Relaxed crystal structures

Hf4NiB (P63/mmc), relaxed in r2SCAN:
{"group": "P6_3/mmc", "cell": {"a": 3.361, "c": 22.193}, "sites": [["Hf", "4f", "1/3", "2/3", 0.0548], ["Hf", "4f", "1/3", "2/3", 0.6684], ["Ni", "2c", "1/3", "2/3", 0.25], ["B", "2b", 0, 0, 0.25]]}

Hf4NiB (P4/mcc), relaxed in r2SCAN:
{"group": "P4/mcc", "cell": {"a": 6.214, "c": 5.23}, "sites": [["Hf", "8m", 0.1763, 0.6571, 0], ["Ni", "2a", 0, 0, 0.25], ["B", "2c", 0.5, 0.5, 0.25]]}

Hf7B2 (P-6m2), no spin, relaxed in r2SCAN:
{"group": "P-6m2", "cell": {"a": 3.175, "c": 18.789}, "sites": [["Hf", "2g", 0, 0, 0.0909], ["Hf", "2h", "1/3", "2/3", 0.2309], ["Hf", "2g", 0, 0, 0.3641], ["Hf", "1d", "1/3", "2/3", 0.5], ["B", "1c", "1/3", "2/3", 0], ["B", "1e", "2/3", "1/3", 0]]}

Hf4NiB (Pc), relaxed in r2SCAN:
{"group": "Pc", "cell": {"a": 24.01, "b": 6.385, "c": 5.398, "beta": 85.15}, "sites": [["Hf", "2a", 0.0105, 0.1508, 0.9965], ["Hf", "2a", 0.9875, 0.6405, 0.0047], ["Hf", "2a", 0.1066, 0.157, 0.4768], ["Hf", "2a", 0.1523, 0.6773, 0.4573], ["Hf", "2a", 0.2842, 0.1687, 0.9091], ["Hf", "2a", 0.2397, 0.6689, 0.9267], ["Hf", "2a", 0.3718, 0.1779, 0.3775], ["Hf", "2a", 0.4172, 0.6541, 0.3594], ["Hf", "2a", 0.535, 0.1386, 0.8289], ["Hf", "2a", 0.5136, 0.6523, 0.8348], ["Hf", "2a", 0.6372, 0.1274, 0.1388], ["Hf", "2a", 0.637, 0.6186, 0.1291], ["Hf", "2a", 0.7807, 0.125, 0.0799], ["Hf", "2a", 0.7805, 0.6261, 0.0804], ["Hf", "2a", 0.8917, 0.1054, 0.7121], ["Hf", "2a", 0.8908, 0.6322, 0.6838], ["Ni", "2a", 0.0709, 0.5028, 0.2353], ["Ni", "2a", 0.1961, 0.0007, 0.1918], ["Ni", "2a", 0.3276, 0.4996, 0.1439], ["Ni", "2a", 0.4529, -0.0043, 0.0991], ["B", "2a", 0.7095, 0.1255, 0.7729], ["B", "2a", 0.709, 0.6247, 0.7732], ["B", "2a", 0.709, 0.1247, 0.4415], ["B", "2a", 0.7092, 0.6255, 0.4392]]}

Hf4NiB (C2/m), relaxed in r2SCAN:
{"group": "C2/m", "cell": {"a": 15.541, "b": 3.225, "c": 9.103, "beta": 64}, "sites": [["Hf", "4i", 0.3857, 0.5, 0.0213], ["Hf", "4i", 0.1382, 0.5, 0.2547], ["Hf", "4i", 0.2768, 0, 0.3434], ["Hf", "4i", 0.437, 0.5, 0.3992], ["Ni", "4i", 0.4733, 0, 0.1569], ["B", "4i", 0.2538, 0, 0.0495]]}

Hf4NiB (P21/m), relaxed in r2SCAN:
{"group": "P2_1/m", "cell": {"a": 10.383, "b": 3.231, "c": 8.085, "beta": 50.73}, "sites": [["Hf", "2e", 0.1615, 0.75, 0.0803], ["Hf", "2e", 0.2641, 0.25, 0.6863], ["Hf", "2e", 0.8917, 0.25, 0.4662], ["Hf", "2e", 0.5019, 0.25, 0.8037], ["Ni", "2e", 0.288, 0.25, 0.228], ["B", "2e", 0.9822, 0.25, 0.0728]]}

Hf4NiB (P2/m), relaxed in r2SCAN:
{"group": "P2/m", "cell": {"a": 9.947, "b": 3.197, "c": 13.291, "beta": 78.16}, "sites": [["Hf", "2n", 0.9922, 0.5, 0.2456], ["Hf", "2m", 0.1417, 0, 0.0467], ["Hf", "2n", 0.3155, 0.5, 0.8527], ["Hf", "2m", 0.7367, 0, 0.3475], ["Hf", "2n", 0.3329, 0.5, 0.165], ["Hf", "2n", 0.1793, 0.5, 0.4482], ["Hf", "2m", 0.4562, 0, 0.3133], ["Hf", "1d", 0.5, 0, 0], ["Hf", "1h", 0.5, 0.5, 0.5], ["Ni", "2m", 0.1855, 0, 0.2853], ["Ni", "2m", 0.9682, 0, 0.4141], ["B", "2n", 0.9446, 0.5, 0.0673], ["B", "2m", 0.8913, 0, 0.1325]]}

Hf4NiB (P-6), relaxed in r2SCAN:
{"group": "P-6", "cell": {"a": 7.184, "c": 6.863}, "sites": [["Hf", "3j", 0.2494, 0.0039, 0], ["Hf", "3k", 0.2415, -0.0044, 0.5], ["Hf", "6l", 0.5923, 0.0079, 0.248], ["B", "2g", 0, 0, 0.2492], ["B", "1e", "2/3", "1/3", 0], ["Ni", "1f", "2/3", "1/3", 0.5], ["Ni", "1c", "1/3", "2/3", 0], ["Ni", "1d", "1/3", "2/3", 0.5]]}

Hf6Ni2B (P-62m), no spin, relaxed in r2SCAN:
{"group": "P-62m", "cell": {"a": 7.323, "c": 3.365}, "sites": [["Hf", "3f", 0.2412, 0, 0], ["Hf", "3g", 0.5856, 0, 0.5], ["Ni", "2c", "1/3", "2/3", 0], ["B", "1b", 0, 0, 0.5]]}

Hf4NiB (C2/m), relaxed in r2SCAN:
{"group": "C2/m", "cell": {"a": 15.548, "b": 3.236, "c": 16.917, "beta": 75.89}, "sites": [["Hf", "4i", 0.3816, 0.5, 0.026], ["Hf", "4i", 0.1637, 0.5, 0.1259], ["Hf", "4i", 0.303, 0, 0.1934], ["Hf", "4i", 0.4792, 0.5, 0.1828], ["Hf", "4i", 0.3906, 0.5, 0.4968], ["Hf", "4i", 0.2445, 0.5, 0.3705], ["Hf", "4i", 0.4145, 0, 0.3365], ["Hf", "4i", 0.6022, 0.5, 0.3002], ["Ni", "4i", 0.5004, 0, 0.0703], ["Ni", "4i", 0.5341, 0, 0.4216], ["B", "4i", 0.2566, 0, 0.0245], ["B", "4i", 0.2745, 0, 0.476]]}

Hf4NiB (C2/m), relaxed in r2SCAN:
{"group": "C2/m", "cell": {"a": 31.748, "b": 3.221, "c": 8.107, "beta": 95.79}, "sites": [["Hf", "4i", 0.0141, 0, 0.2124], ["Hf", "4i", 0.0956, 0, 0.8494], ["Hf", "4i", 0.192, 0, 0.3226], ["Hf", "4i", 0.2282, 0, 0.7407], ["Hf", "4i", 0.3186, 0, 0.0108], ["Hf", "4i", 0.349, 0, 0.4002], ["Hf", "4i", 0.3945, 0, 0.7972], ["Hf", "4i", 0.4553, 0, 0.4373], ["Ni", "4i", 0.0986, 0, 0.4421], ["Ni", "4i", 0.4614, 0, 0.0345], ["B", "4i", 0.2406, 0, 0.0449], ["B", "4i", 0.2648, 0, 0.4878]]}
